Relaxed crystal structures

NaScZr2Se6 (P-31m), relaxed in r2SCAN+rVV10:
{"group": "P-31m", "cell": {"a": 6.609, "c": 7.017}, "sites": [["Sc", "1a", 0, 0, 0], ["Na", "1b", 0, 0, 0.5], ["Zr", "2c", "1/3", "2/3", 0], ["Se", "6k", 0.3368, 0, 0.2217]]}

LiZrSe2Cl (P-3m1), relaxed in r2SCAN+rVV10:
{"group": "P-3m1", "cell": {"a": 3.843, "c": 18.316}, "sites": [["Cl", "2d", "1/3", "2/3", 0.0785], ["Li", "2d", "1/3", "2/3", 0.943], ["Se", "2d", "1/3", "2/3", 0.7519], ["Zr", "2c", 0, 0, 0.3323], ["Se", "2d", "1/3", "2/3", 0.4166]]}

LiScZr2Se6 (P-31m), relaxed in r2SCAN+rVV10:
{"group": "P-31m", "cell": {"a": 6.574, "c": 6.397}, "sites": [["Sc", "1a", 0, 0, 0], ["Li", "1b", 0, 0, 0.5], ["Zr", "2c", "1/3", "2/3", 0], ["Se", "6k", 0.3353, 0, 0.2451]]}

LiScZr2S6 (P-31m), relaxed in r2SCAN+rVV10:
{"group": "P-31m", "cell": {"a": 6.337, "c": 6.14}, "sites": [["Sc", "1a", 0, 0, 0], ["Li", "1b", 0, 0, 0.5], ["Zr", "2c", "1/3", "2/3", 0], ["S", "6k", 0.3338, 0, 0.2376]]}

LiAlZr2S6 (P-31m), relaxed in r2SCAN+rVV10:
{"group": "P-31m", "cell": {"a": 6.261, "c": 6.125}, "sites": [["Al", "1a", 0, 0, 0], ["Li", "1b", 0, 0, 0.5], ["Zr", "2c", "1/3", "2/3", 0], ["S", "6k", 0.3193, 0, 0.2314]]}
